Relaxed point defects in Y2Cu15Ni2 (C2/m)

Each is one defect in a periodic cell, named by the atoms that it adds and removes. Nearby atoms may have rearranged, and its site needn't be the most stable one. Unless it was free, the lattice is the bulk crystal's, which may come from another functional.

One interstitial H atom (Cu30HNi4Y4), relaxed in r2SCAN with the lattice free:
39
Lattice="-3.7453 -4.1976 -6.2632 -3.7453 -12.5929 -6.2632 -9.5933 0 0.0164" pbc="T T T"
Cu -9.136 -15.535 -11.252
Cu -6.363 -12.601 -10.308
Cu -11.752 -12.58 -9.978
Ni -10.412 -14.688 -9.395
Cu -8.018 -14.358 -9.401
Cu -8.012 -10.823 -9.383
Ni -15.204 -10.509 -9.374
Cu -13.86 -12.621 -8.785
Cu -9.647 -12.587 -8.447
Cu -6.912 -7.173 -7.57
Cu -11.685 -11.338 -7.531
Cu -6.885 -9.637 -7.541
Y -6.818 -12.602 -7.306
Cu -4.494 -10.501 -7.253
Y -11.613 -8.396 -7.301
Cu -9.285 -10.491 -7.237
Cu -9.301 -6.295 -7.232
Cu -4.522 -6.296 -7.245
Cu -13.335 -12.585 -6.252
Cu -8.538 -8.396 -6.26
H -13.335 -7.466 -6.252
Cu -12.582 -10.501 -5.266
Cu -7.791 -10.491 -5.283
Cu -12.555 -6.296 -5.274
Cu -7.775 -6.295 -5.288
Y -5.464 -8.396 -5.219
Y -10.258 -4.207 -5.214
Cu -10.191 -9.637 -4.979
Cu -10.164 -7.173 -4.95
Cu -5.39 -5.393 -4.941
Cu -7.43 -4.192 -4.073
Cu -3.216 -4.226 -3.734
Ni -6.665 -6.293 -3.125
Cu -9.058 -5.963 -3.119
Cu -9.065 -2.428 -3.137
Ni -11.466 -2.114 -3.129
Cu -5.325 -4.185 -2.542
Cu -10.713 -4.205 -2.211
Cu -7.941 -1.195 -1.315
